Relaxed structures from a DFT study of an O vacancy holding one H in amorphous Ga2O3

They can include metastable forms and reference structures, such as a clean host or a free molecule. Learned potentials proposed many of the starting structures, and made any amorphous part.

A periodic cell (Ga72HO107, charge +1), relaxed in r2SCAN:
180
Lattice="12.8758 0 0 0 12.8758 0 0 0 12.8758" pbc="T T T"
O 0.013 3.153 0.038
Ga 1.103 7.675 0.024
O 1.669 0.825 0.113
Ga 11.06 9.452 0.134
O 2.942 3.52 0.165
O 2.559 8.903 0.177
O 1.225 11.092 0.343
O 7.835 6.209 0.38
Ga 11.309 2.225 0.704
O 2.516 6.508 0.822
Ga 3.834 7.824 0.84
O 12.655 8.723 0.819
Ga 1.502 2.487 0.856
Ga 4.719 3.136 0.946
O 11.987 0.472 1.008
O 8.298 12.074 0.958
O 4.614 1.253 1.138
O 10.736 4.42 1.123
Ga 6.678 7.425 1.243
Ga 6.957 10.786 1.154
O 6.322 4.082 1.315
O 9.503 2.099 1.447
Ga 12.218 5.465 1.377
O 7.601 9.043 1.372
O 10.438 9.405 1.889
Ga 8.822 0.52 2.138
Ga 2.627 5.191 2.132
Ga 1.304 10.595 2.103
O 4.83 8.618 2.179
O 5.58 11.444 2.166
O 0.781 4.859 2.385
O 3.833 3.783 2.525
O 11.446 6.732 2.511
Ga 5.472 0.385 2.559
O 11.718 2.387 2.614
Ga 11.974 8.495 2.624
O 1.54 2.364 2.721
O 7.151 1.157 2.775
O 6.303 6.469 2.811
Ga 8.873 9.244 2.816
O 2.839 11.209 2.752
Ga 11.96 0.267 2.869
Ga 7.006 4.747 2.862
Ga 9.981 3.216 3.024
O 0.975 8.897 3.014
O 8.832 4.75 3.061
Ga 4.323 10.322 3.143
O 12.835 11.44 3.152
O 10.153 12.798 3.294
O 3.34 6.341 3.438
Ga 0.092 3.426 3.512
O 8.898 7.546 3.621
O 8.03 10.659 3.556
Ga 10.131 6.022 3.654
Ga 3.156 2.47 3.759
Ga 4.928 7.383 3.799
O 4.407 1.021 3.932
O 11.192 4.403 4.053
O 6.432 3.67 4.274
O 9.217 2.164 4.432
O 11.418 9.127 4.376
Ga 7.368 2.014 4.5
Ga 1.98 8.461 4.494
O 3.768 8.853 4.465
O 12.224 0.915 4.641
O 6.232 8.399 4.738
Ga 12.603 10.499 4.773
O 4.716 11.219 4.847
Ga 10.342 0.693 5.085
O 2.242 1.393 5.123
Ga 7.732 7.419 5.086
O 6.917 0.301 5.238
O 3.116 3.825 5.208
Ga 3.166 5.651 5.215
Ga 7.789 11.452 5.159
O 0.433 3.877 5.291
Ga 3.616 12.773 5.311
O 10.78 6.479 5.401
O 1.752 6.899 5.438
O 4.989 6.104 5.549
O 1.113 9.583 5.693
Ga 10.589 8.264 5.805
Ga 5.238 9.681 5.768
Ga 0.582 0.237 5.921
Ga 11.843 4.943 5.862
O 7.778 5.693 5.878
O 9.333 12.101 5.944
Ga 6.24 4.533 5.976
O 12.069 11.677 6.066
O 2.103 11.974 6.073
Ga 1.713 2.85 6.179
O 8.786 8.487 6.176
O 6.86 10.466 6.467
O 6.844 2.697 6.579
Ga 6.279 0.835 6.872
O 10.368 1.357 6.892
O 4.514 0.427 7.015
O 0.536 1.613 7.154
O 4.565 8.687 7.18
Ga 1.903 10.415 7.214
O 12.816 5.985 7.294
Ga 1.389 7.093 7.272
O 11.316 9.104 7.261
O 11.023 4.18 7.411
O 3.018 6.159 7.517
Ga 5.036 6.894 7.53
Ga 9.31 0.013 7.639
Ga 7.573 9.144 7.612
O 5.267 4.901 7.741
Ga 8.325 6.068 7.705
O 6.932 7.348 7.749
Ga 11.671 10.893 7.769
O 2.387 3.194 7.872
O 7.652 0.658 8.08
Ga 11.02 2.488 8.162
O 3.472 10.786 8.239
O 0.559 11.291 8.174
Ga 7.798 2.658 8.32
Ga 3.415 4.583 8.332
O 9.966 6.651 8.331
O 1.453 8.648 8.255
O 7.755 4.549 8.544
Ga 11.545 5.599 8.601
Ga 3.874 12.57 8.619
O 10.476 11.987 8.707
Ga 1.262 2.026 8.902
Ga 10.587 8.463 8.89
O 8.921 9.215 8.888
Ga 4.571 9.344 9.007
O 6.421 9.893 9.125
O 2.246 0.408 9.219
O 9.405 2.356 9.224
O 12.316 2.26 9.415
O 6.224 2.615 9.389
Ga 6.004 4.455 9.48
O 4.763 7.449 9.456
O 12.004 7.436 9.681
O 11.669 9.956 9.681
Ga 0.444 8.983 9.828
Ga 1.019 12.018 9.773
O 5.246 12.62 9.867
O 4.052 4.412 10.014
O 12.096 4.944 10.259
Ga 7.828 9.721 10.332
O 1.552 3.03 10.509
O 1.503 10.413 10.546
Ga 10.793 11.657 10.634
O 4.214 9.755 10.815
O 12.59 12.684 10.824
Ga 5.754 1.573 10.854
O 6.481 5.527 10.896
Ga 5.79 7.244 10.948
Ga 9.119 1.933 11.043
Ga 12.585 3.278 10.997
O 9.043 10.829 11.05
Ga 5.19 11.279 11.134
O 3.902 1.481 11.207
Ga 3.257 3.248 11.214
H 1.009 8.024 11.199
O 7.46 8.108 11.157
O 9.846 5.77 11.344
Ga 11.568 6.527 11.265
O 9.87 0.297 11.447
O 7.401 0.947 11.382
O 10.763 2.794 11.763
O 8.3 3.482 11.921
O 5.454 3.219 12.03
Ga 8.796 7.153 11.995
O 10.383 8.111 11.96
Ga 2.612 10.382 12.002
Ga 8.283 12.271 11.957
O 6.691 10.986 12.13
O 11.404 11.057 12.342
Ga 9.827 4.302 12.424
Ga 6.837 4.467 12.428
O 3.863 11.702 12.397
Ga 12.858 12.312 12.644
Ga 3.423 0.535 12.743
O 12.755 6.232 12.662
O 5.32 7.319 12.771

A periodic cell (Ga72HO107, charge +1), relaxed in HSE06:
180
Lattice="12.8758 0 0 0 12.8758 0 0 0 12.8758" pbc="T T T"
O 0.018 3.135 0.028
Ga 1.103 7.672 0.022
O 1.679 0.819 0.129
O 2.561 8.89 0.143
Ga 11.067 9.438 0.144
O 2.945 3.508 0.155
O 7.838 6.219 0.374
O 1.21 11.083 0.35
Ga 11.318 2.226 0.712
O 2.522 6.514 0.827
Ga 3.836 7.83 0.83
O 12.658 8.713 0.831
Ga 1.506 2.481 0.855
Ga 4.719 3.135 0.939
O 11.99 0.469 1.016
O 8.288 12.086 0.955
O 4.617 1.254 1.141
O 10.752 4.414 1.116
Ga 6.684 7.427 1.234
Ga 6.951 10.795 1.153
O 6.312 4.097 1.313
Ga 12.217 5.474 1.379
O 7.588 9.053 1.384
O 9.515 2.103 1.455
O 10.438 9.39 1.894
Ga 8.819 0.529 2.131
Ga 2.628 5.197 2.134
Ga 1.297 10.6 2.113
O 4.814 8.623 2.176
O 5.586 11.449 2.182
O 0.782 4.867 2.379
O 3.822 3.781 2.511
O 11.448 6.731 2.517
Ga 5.471 0.389 2.562
O 11.724 2.387 2.621
Ga 11.976 8.49 2.634
O 1.541 2.381 2.717
O 2.839 11.201 2.739
O 7.15 1.158 2.776
O 6.305 6.475 2.8
Ga 8.87 9.241 2.816
Ga 11.948 0.257 2.873
Ga 7.009 4.753 2.856
Ga 9.988 3.219 3.026
O 0.973 8.903 3.026
O 8.836 4.753 3.053
Ga 4.321 10.327 3.147
O 12.83 11.436 3.161
O 10.142 12.812 3.292
O 3.356 6.337 3.437
Ga 0.095 3.436 3.504
O 8.898 7.547 3.629
O 8.046 10.654 3.571
Ga 10.13 6.021 3.654
Ga 3.152 2.471 3.756
Ga 4.93 7.395 3.78
O 4.397 1.018 3.928
O 11.191 4.406 4.049
O 6.45 3.678 4.276
O 9.216 2.171 4.432
O 11.427 9.121 4.383
Ga 7.37 2.019 4.494
Ga 1.986 8.465 4.501
O 3.772 8.854 4.46
O 12.212 0.892 4.644
O 6.228 8.386 4.741
Ga 12.607 10.492 4.779
O 4.702 11.213 4.855
Ga 10.335 0.705 5.085
O 2.246 1.399 5.121
Ga 7.732 7.417 5.091
O 6.919 0.312 5.239
O 3.101 3.833 5.195
Ga 3.182 5.653 5.204
Ga 7.795 11.459 5.161
O 0.422 3.87 5.286
Ga 3.613 12.779 5.318
O 10.785 6.477 5.396
O 1.783 6.904 5.449
O 4.992 6.091 5.562
O 1.127 9.592 5.691
Ga 10.588 8.257 5.802
Ga 5.243 9.676 5.765
Ga 0.573 0.234 5.925
Ga 11.843 4.941 5.862
O 7.777 5.696 5.884
O 9.33 12.123 5.942
Ga 6.245 4.539 5.981
O 12.079 11.663 6.076
O 2.096 11.983 6.072
Ga 1.71 2.852 6.171
O 8.789 8.477 6.178
O 6.869 10.455 6.454
O 6.833 2.708 6.584
Ga 6.278 0.85 6.866
O 10.375 1.361 6.899
O 4.519 0.424 7.017
O 0.548 1.611 7.147
O 4.58 8.689 7.183
Ga 1.899 10.425 7.215
O 12.819 5.991 7.289
Ga 1.4 7.087 7.28
O 11.309 9.103 7.256
O 11.037 4.182 7.414
Ga 5.035 6.894 7.54
Ga 9.314 0.022 7.64
O 3.024 6.169 7.551
Ga 7.574 9.138 7.607
Ga 8.324 6.068 7.708
O 6.934 7.346 7.742
O 5.263 4.906 7.753
Ga 11.669 10.886 7.774
O 2.376 3.209 7.864
O 7.656 0.671 8.064
Ga 11.01 2.498 8.169
O 3.471 10.787 8.23
O 0.555 11.285 8.181
Ga 7.79 2.664 8.324
Ga 3.414 4.584 8.337
O 9.967 6.642 8.328
O 1.441 8.647 8.25
O 7.747 4.552 8.543
Ga 11.555 5.604 8.598
Ga 3.871 12.566 8.617
O 10.465 11.975 8.702
Ga 1.262 2.027 8.89
Ga 10.589 8.453 8.878
O 8.923 9.197 8.881
Ga 4.583 9.349 9.005
O 6.432 9.892 9.118
O 2.24 0.405 9.217
O 9.397 2.362 9.226
O 12.317 2.261 9.406
O 6.223 2.619 9.392
Ga 5.997 4.453 9.483
O 4.784 7.459 9.463
O 11.998 7.432 9.68
O 11.664 9.948 9.672
Ga 0.44 8.989 9.817
Ga 1.013 12.017 9.775
O 5.232 12.62 9.871
O 4.047 4.394 10.016
O 12.097 4.941 10.256
Ga 7.837 9.707 10.317
O 1.548 3.024 10.498
O 1.496 10.415 10.548
Ga 10.779 11.651 10.634
O 4.211 9.773 10.8
O 12.582 12.664 10.832
Ga 5.755 1.582 10.858
O 6.468 5.516 10.906
Ga 9.12 1.93 11.043
Ga 12.585 3.273 10.99
Ga 5.803 7.239 10.953
O 9.022 10.837 11.036
Ga 5.182 11.287 11.139
O 3.909 1.483 11.216
Ga 3.243 3.237 11.208
H 0.988 8.019 11.192
O 7.472 8.102 11.154
Ga 11.576 6.524 11.263
O 9.859 0.291 11.439
O 7.401 0.95 11.375
O 9.86 5.768 11.358
O 10.767 2.785 11.766
O 8.313 3.481 11.931
O 5.471 3.205 12.037
Ga 8.806 7.149 11.994
O 10.389 8.103 11.971
Ga 2.603 10.385 11.999
Ga 8.27 12.273 11.953
O 6.677 11.005 12.142
O 11.386 11.043 12.342
Ga 9.842 4.294 12.422
Ga 6.844 4.454 12.429
O 3.849 11.703 12.393
Ga 12.836 12.292 12.649
Ga 3.426 0.536 12.749
O 12.755 6.236 12.665
O 5.327 7.34 12.769

A periodic cell (Ga72HO107, net moment 1 μB), relaxed in r2SCAN:
180
Lattice="12.8758 0 0 0 12.8758 0 0 0 12.8758" pbc="T T T"
O 1.671 0.829 0.135
O 0.04 3.174 0.052
O 2.959 3.48 0.189
Ga 11.065 9.57 0.249
O 1.243 11.114 0.234
O 7.815 6.243 0.415
Ga 11.327 2.283 0.75
O 2.776 6.322 0.787
Ga 1.506 2.481 0.884
Ga 3.802 7.873 0.852
O 12.02 0.519 1.04
Ga 4.732 3.108 0.955
O 8.261 12.101 0.975
O 10.805 4.498 1.085
O 12.635 9.087 1.083
O 4.615 1.225 1.154
Ga 6.911 10.81 1.169
O 6.333 4.065 1.331
Ga 6.625 7.433 1.267
Ga 12.259 5.591 1.398
O 7.511 9.061 1.412
O 9.505 2.136 1.468
O 10.277 9.397 1.933
Ga 1.067 10.271 1.908
Ga 8.821 0.547 2.138
Ga 2.675 5.155 2.194
O 4.789 8.589 2.211
O 5.514 11.442 2.182
O 0.798 4.92 2.404
O 11.373 6.763 2.525
O 2.697 10.814 2.466
Ga 5.469 0.376 2.586
O 11.706 2.458 2.643
O 3.871 3.745 2.559
O 1.533 2.419 2.749
Ga 11.858 8.527 2.704
O 7.143 1.161 2.792
O 6.257 6.448 2.821
Ga 11.974 0.176 2.873
Ga 6.998 4.747 2.878
Ga 8.756 9.239 2.875
Ga 9.981 3.227 3.072
O 8.827 4.75 3.065
Ga 4.227 10.293 3.131
O 12.833 11.375 3.125
O 0.853 8.754 3.203
O 10.145 12.802 3.286
Ga 0.079 3.494 3.523
O 3.319 6.321 3.499
O 7.942 10.689 3.58
Ga 10.099 6.037 3.689
O 8.828 7.53 3.665
Ga 3.15 2.467 3.787
Ga 4.902 7.364 3.827
O 4.378 1 3.941
O 11.166 4.44 4.111
O 6.431 3.673 4.3
O 11.307 9.201 4.419
Ga 7.358 2.019 4.513
O 9.205 2.158 4.452
O 3.751 8.817 4.519
O 12.222 0.888 4.623
Ga 1.96 8.426 4.573
O 6.208 8.388 4.755
Ga 12.632 10.468 4.76
O 4.61 11.21 4.82
Ga 10.344 0.682 5.079
O 2.235 1.403 5.143
O 3.108 3.82 5.239
Ga 7.696 7.411 5.151
Ga 7.743 11.472 5.185
O 6.871 0.323 5.258
O 0.416 3.909 5.316
Ga 3.151 5.643 5.271
O 10.766 6.52 5.431
Ga 3.594 12.795 5.36
O 1.75 6.868 5.529
O 4.979 6.088 5.593
Ga 10.547 8.3 5.839
O 1.104 9.581 5.754
Ga 5.177 9.675 5.759
Ga 0.544 0.212 5.949
Ga 11.83 4.987 5.916
O 7.771 5.678 5.917
O 9.297 12.125 5.947
Ga 6.224 4.533 6.01
O 12.051 11.66 6.053
O 2.082 11.979 6.083
Ga 1.682 2.854 6.189
O 8.743 8.533 6.191
O 6.789 10.485 6.469
O 6.835 2.715 6.614
Ga 6.266 0.862 6.902
O 10.368 1.375 6.887
O 4.503 0.447 7.04
O 0.508 1.615 7.157
O 4.551 8.682 7.2
O 11.3 9.122 7.285
Ga 1.88 10.419 7.26
O 12.805 5.993 7.363
Ga 1.382 7.103 7.353
O 10.999 4.218 7.458
Ga 9.304 0.039 7.643
O 3.018 6.174 7.607
Ga 5.018 6.89 7.573
Ga 7.534 9.169 7.622
Ga 8.306 6.071 7.747
O 6.918 7.357 7.743
O 5.255 4.893 7.783
Ga 11.668 10.909 7.782
O 2.346 3.217 7.884
O 7.645 0.672 8.096
Ga 11.006 2.511 8.165
O 3.484 10.804 8.228
O 0.544 11.37 8.165
O 9.937 6.674 8.341
O 1.43 8.681 8.285
Ga 7.787 2.672 8.356
Ga 3.399 4.578 8.376
O 7.74 4.559 8.6
Ga 3.868 12.577 8.646
Ga 11.526 5.636 8.68
O 10.469 12.023 8.707
Ga 1.239 2.039 8.908
Ga 10.563 8.498 8.903
O 8.901 9.253 8.881
Ga 4.561 9.348 9.013
O 6.413 9.905 9.128
O 2.249 0.444 9.222
O 9.401 2.366 9.24
O 12.305 2.312 9.417
O 6.213 2.61 9.413
Ga 5.983 4.451 9.526
O 4.788 7.45 9.475
O 11.937 7.443 9.695
O 11.649 10.003 9.684
Ga 1.019 12.05 9.784
Ga 0.436 9.002 9.916
O 5.248 12.619 9.885
O 4.048 4.358 10.045
Ga 7.822 9.742 10.338
O 12.09 4.993 10.354
O 1.543 3.025 10.526
O 1.582 10.451 10.471
Ga 10.788 11.68 10.637
O 4.238 9.734 10.817
O 12.583 12.724 10.819
Ga 5.75 1.569 10.885
O 6.444 5.536 10.94
H 2.137 6.381 10.878
Ga 12.582 3.303 11.019
Ga 5.806 7.277 10.976
O 9.03 10.86 11.046
Ga 9.125 1.96 11.071
Ga 5.175 11.271 11.148
Ga 3.239 3.205 11.241
O 7.492 8.125 11.166
O 3.904 1.45 11.252
Ga 11.569 6.651 11.345
O 7.403 0.972 11.411
O 9.854 5.864 11.384
O 9.86 0.323 11.457
O 10.776 2.811 11.786
O 8.333 3.532 11.923
Ga 2.572 10.324 12.004
Ga 8.278 12.289 11.972
O 5.482 3.199 12.051
Ga 8.816 7.231 12.093
O 10.416 8.176 12.091
O 6.684 11.004 12.142
Ga 1.667 6.987 12.216
Ga 9.872 4.357 12.406
O 11.357 11.152 12.372
O 3.856 11.647 12.416
Ga 6.85 4.474 12.452
Ga 12.869 12.354 12.641
O 12.811 6.442 12.721
Ga 3.413 0.475 12.778
O 5.319 7.426 12.771
O 2.459 8.653 12.785

A periodic cell (Ga72HO107, net moment 1 μB), relaxed in HSE06:
180
Lattice="12.8758 0 0 0 12.8758 0 0 0 12.8758" pbc="T T T"
O 0.042 3.155 0.041
O 1.678 0.826 0.15
O 2.96 3.472 0.182
O 1.225 11.111 0.242
Ga 11.068 9.559 0.26
O 7.821 6.254 0.41
Ga 11.335 2.284 0.758
O 2.783 6.327 0.781
Ga 3.81 7.874 0.842
Ga 1.507 2.478 0.882
Ga 4.734 3.106 0.95
O 12.02 0.515 1.05
O 8.252 12.112 0.972
O 10.821 4.501 1.073
O 12.633 9.09 1.103
O 4.616 1.225 1.157
Ga 6.907 10.819 1.17
O 6.326 4.08 1.329
Ga 6.635 7.436 1.262
Ga 12.261 5.601 1.395
O 7.501 9.071 1.425
O 9.515 2.141 1.477
O 10.275 9.385 1.937
Ga 1.061 10.272 1.92
Ga 8.818 0.555 2.131
Ga 2.679 5.156 2.181
O 4.782 8.591 2.207
O 5.519 11.445 2.194
O 0.802 4.928 2.393
O 3.863 3.74 2.546
O 11.379 6.763 2.53
O 2.7 10.794 2.452
Ga 5.466 0.379 2.589
O 11.71 2.469 2.646
O 1.534 2.436 2.744
Ga 11.857 8.526 2.716
O 7.141 1.161 2.794
O 6.265 6.453 2.814
Ga 11.962 0.156 2.878
Ga 7.004 4.751 2.873
Ga 8.753 9.238 2.877
Ga 9.989 3.231 3.075
O 8.833 4.752 3.06
Ga 4.224 10.294 3.133
O 12.829 11.366 3.137
O 0.848 8.755 3.223
O 10.136 12.815 3.283
Ga 0.083 3.508 3.514
O 3.336 6.314 3.487
O 7.954 10.684 3.595
Ga 10.102 6.038 3.688
O 8.83 7.532 3.672
Ga 3.145 2.465 3.782
Ga 4.905 7.374 3.807
O 4.368 0.995 3.937
O 11.167 4.445 4.11
O 6.45 3.68 4.301
O 11.312 9.196 4.427
Ga 7.361 2.022 4.505
O 9.205 2.164 4.451
O 3.754 8.814 4.511
O 12.21 0.866 4.623
Ga 1.966 8.425 4.581
O 6.202 8.373 4.76
Ga 12.637 10.456 4.77
O 4.596 11.2 4.825
Ga 10.338 0.694 5.078
O 2.238 1.407 5.139
O 3.097 3.822 5.224
Ga 3.169 5.638 5.246
Ga 7.695 7.407 5.153
Ga 7.747 11.479 5.188
O 6.873 0.334 5.259
O 0.41 3.907 5.309
O 10.771 6.519 5.426
Ga 3.589 12.797 5.364
O 1.791 6.869 5.543
O 4.978 6.072 5.604
Ga 10.544 8.294 5.837
O 1.12 9.587 5.754
Ga 5.181 9.668 5.756
Ga 11.833 4.988 5.916
O 7.767 5.681 5.923
O 9.293 12.147 5.945
Ga 0.536 0.208 5.951
Ga 6.226 4.538 6.014
O 12.063 11.647 6.062
O 2.075 11.986 6.084
Ga 1.679 2.855 6.18
O 8.743 8.52 6.193
O 6.798 10.474 6.457
O 6.822 2.726 6.62
Ga 6.263 0.878 6.896
O 10.376 1.379 6.894
O 4.507 0.442 7.041
O 0.52 1.614 7.148
O 4.564 8.685 7.205
O 11.29 9.123 7.279
Ga 1.875 10.426 7.265
O 12.807 6.003 7.356
Ga 1.395 7.098 7.362
O 11.017 4.22 7.46
Ga 9.308 0.048 7.641
Ga 5.011 6.891 7.587
Ga 7.533 9.161 7.616
Ga 8.302 6.071 7.75
O 3.023 6.192 7.658
O 6.916 7.354 7.737
O 5.247 4.899 7.795
Ga 11.666 10.904 7.787
O 2.337 3.232 7.874
O 7.648 0.686 8.079
Ga 10.997 2.52 8.171
O 3.48 10.804 8.224
O 0.54 11.366 8.173
O 9.936 6.664 8.334
O 1.416 8.684 8.278
Ga 7.778 2.678 8.359
Ga 3.393 4.581 8.384
O 7.729 4.562 8.597
Ga 3.863 12.574 8.644
Ga 11.534 5.643 8.675
O 10.456 12.009 8.701
Ga 1.24 2.042 8.895
Ga 10.566 8.489 8.89
O 8.901 9.232 8.876
Ga 4.574 9.355 9.014
O 6.424 9.905 9.121
O 2.242 0.442 9.22
O 9.393 2.374 9.24
O 12.307 2.31 9.408
O 6.212 2.613 9.417
Ga 5.974 4.449 9.529
O 4.81 7.463 9.484
O 11.925 7.437 9.691
O 11.644 9.996 9.676
Ga 1.013 12.051 9.787
Ga 0.435 9.005 9.91
O 5.231 12.62 9.891
O 4.044 4.339 10.047
O 12.089 4.989 10.349
Ga 7.83 9.729 10.322
O 1.538 3.02 10.515
O 1.573 10.457 10.478
Ga 10.774 11.673 10.636
O 4.235 9.752 10.805
O 12.574 12.705 10.825
Ga 5.75 1.574 10.886
O 6.434 5.523 10.949
H 2.139 6.382 10.876
Ga 12.581 3.299 11.011
Ga 5.821 7.269 10.981
O 9.008 10.867 11.033
Ga 9.126 1.958 11.07
Ga 3.226 3.194 11.238
O 7.503 8.121 11.165
Ga 5.164 11.277 11.157
O 3.909 1.452 11.263
Ga 11.576 6.65 11.341
O 9.848 0.316 11.447
O 7.402 0.975 11.404
O 9.867 5.862 11.394
O 10.779 2.803 11.788
O 8.345 3.53 11.933
Ga 2.557 10.33 12.01
Ga 8.265 12.29 11.968
O 5.497 3.187 12.06
Ga 8.827 7.227 12.091
O 10.423 8.168 12.103
Ga 1.668 6.995 12.215
O 6.669 11.025 12.155
Ga 9.886 4.351 12.4
O 11.339 11.139 12.372
O 3.839 11.65 12.414
Ga 6.857 4.46 12.452
Ga 12.845 12.339 12.645
O 12.815 6.445 12.718
Ga 3.414 0.478 12.784
O 5.33 7.439 12.77
O 2.472 8.653 12.775

A periodic cell (Ga72HO107, charge -1), relaxed in r2SCAN:
180
Lattice="12.8758 0 0 0 12.8758 0 0 0 12.8758" pbc="T T T"
O 0.01 3.16 0.078
Ga 1.106 7.684 0.052
O 1.674 0.823 0.165
O 2.952 3.492 0.171
O 2.569 8.909 0.197
Ga 11.069 9.462 0.179
O 7.813 6.224 0.37
O 1.231 11.087 0.368
Ga 11.309 2.235 0.738
Ga 1.511 2.503 0.885
O 2.512 6.517 0.88
Ga 3.835 7.829 0.881
O 12.666 8.739 0.866
O 11.989 0.479 1.032
Ga 4.698 3.156 0.966
O 8.294 12.098 0.988
O 10.732 4.425 1.138
O 4.62 1.269 1.172
Ga 6.668 7.444 1.247
Ga 6.949 10.812 1.197
O 6.317 4.08 1.285
Ga 12.21 5.473 1.411
O 7.597 9.065 1.385
O 9.503 2.103 1.475
O 10.44 9.414 1.93
Ga 1.312 10.553 2.124
Ga 8.82 0.532 2.183
O 4.83 8.631 2.207
O 5.575 11.464 2.212
Ga 2.61 5.255 2.262
O 0.764 4.87 2.427
O 3.825 3.827 2.548
O 11.419 6.747 2.521
Ga 5.471 0.407 2.606
O 11.718 2.4 2.641
Ga 11.985 8.498 2.672
O 2.845 11.205 2.74
O 7.155 1.172 2.82
O 1.544 2.377 2.754
Ga 6.986 4.752 2.844
O 6.262 6.461 2.77
Ga 8.861 9.255 2.842
Ga 11.973 0.258 2.887
Ga 9.981 3.232 3.049
O 8.816 4.757 3.044
O 0.994 8.867 3.058
Ga 4.31 10.314 3.188
O 12.845 11.429 3.158
O 10.167 12.795 3.317
O 3.264 6.418 3.544
Ga 0.091 3.427 3.556
O 8.855 7.554 3.616
O 8.044 10.698 3.565
Ga 10.09 6.04 3.663
Ga 3.146 2.519 3.816
Ga 4.942 7.357 3.854
O 4.39 1.049 3.963
O 11.17 4.43 4.063
O 6.467 3.685 4.283
O 9.239 2.159 4.447
O 11.443 9.145 4.408
O 3.777 8.86 4.512
O 12.246 0.916 4.645
Ga 7.389 2.037 4.564
Ga 1.986 8.38 4.563
O 6.267 8.446 4.723
Ga 12.641 10.514 4.8
O 4.709 11.238 4.875
Ga 10.368 0.687 5.11
Ga 7.752 7.46 5.148
O 2.244 1.442 5.204
O 3.082 3.862 5.206
Ga 7.798 11.466 5.185
O 6.919 0.306 5.266
O 0.391 3.872 5.331
Ga 3.214 5.689 5.415
O 5.098 6.101 5.402
O 10.73 6.507 5.391
Ga 3.625 12.805 5.356
O 1.689 6.881 5.55
O 1.155 9.626 5.685
Ga 10.621 8.279 5.84
Ga 5.246 9.687 5.782
Ga 0.618 0.284 5.943
Ga 11.831 4.993 5.877
O 7.877 5.728 5.886
Ga 6.3 4.605 5.966
O 9.339 12.117 5.977
O 12.082 11.7 6.079
O 2.12 12.002 6.119
O 8.82 8.6 6.15
Ga 1.733 2.944 6.268
O 6.861 10.5 6.491
O 6.92 2.688 6.571
Ga 6.304 0.86 6.909
O 10.39 1.361 6.902
O 4.535 0.452 7.042
O 0.512 1.628 7.187
O 12.68 6.113 7.24
O 4.638 8.699 7.211
Ga 1.906 10.403 7.239
O 3.249 6.152 7.343
O 11.332 9.135 7.293
O 11.025 4.181 7.432
Ga 1.459 6.965 7.483
Ga 5.057 6.866 7.583
Ga 7.604 9.182 7.619
Ga 9.316 0.047 7.677
O 5.544 5.025 7.654
O 6.992 7.402 7.742
Ga 8.319 6.047 7.761
Ga 11.678 10.924 7.782
O 2.218 3.406 7.979
O 7.653 0.656 8.128
Ga 11.055 2.491 8.17
O 0.565 11.307 8.197
O 1.467 8.678 8.274
O 3.486 10.799 8.252
Ga 7.817 2.709 8.354
O 9.965 6.686 8.368
Ga 11.544 5.613 8.611
Ga 3.872 12.584 8.629
O 7.888 4.536 8.65
O 10.485 12.007 8.736
Ga 1.267 2.082 8.914
Ga 2.436 5.091 8.948
Ga 10.601 8.476 8.912
O 8.948 9.27 8.899
Ga 4.596 9.358 9.018
O 2.251 0.438 9.224
O 9.429 2.288 9.232
O 6.437 9.934 9.162
O 6.192 2.619 9.364
Ga 5.781 4.44 9.392
O 12.318 2.261 9.456
O 4.779 7.475 9.482
O 12.012 7.462 9.727
O 11.676 9.978 9.716
Ga 0.462 9.001 9.838
Ga 1.026 12.05 9.787
O 5.254 12.624 9.876
O 3.936 4.431 9.958
O 12.051 4.937 10.284
Ga 7.845 9.721 10.346
O 1.547 3.014 10.587
O 1.508 10.445 10.57
Ga 10.804 11.649 10.665
Ga 5.75 1.559 10.826
O 6.399 5.481 10.847
O 4.21 9.779 10.826
O 12.597 12.691 10.859
Ga 12.582 3.282 11.03
Ga 5.8 7.218 10.96
Ga 9.13 1.926 11.051
O 9.047 10.821 11.1
O 3.9 1.456 11.218
Ga 3.297 3.244 11.216
O 7.473 8.095 11.151
Ga 5.195 11.29 11.151
Ga 11.579 6.527 11.286
H 0.997 8.065 11.252
O 7.401 0.949 11.382
O 9.85 5.785 11.386
O 9.872 0.291 11.48
O 10.759 2.793 11.796
O 8.297 3.475 11.932
O 5.421 3.202 12.016
Ga 8.806 7.171 12.025
O 10.389 8.126 12.005
Ga 2.621 10.39 12.019
Ga 8.278 12.277 11.985
O 6.684 11.013 12.171
Ga 9.815 4.305 12.444
Ga 6.804 4.448 12.37
O 11.412 11.065 12.383
O 3.87 11.712 12.423
O 12.755 6.242 12.697
Ga 0.001 12.319 12.675
Ga 3.43 0.546 12.776
O 5.313 7.349 12.776
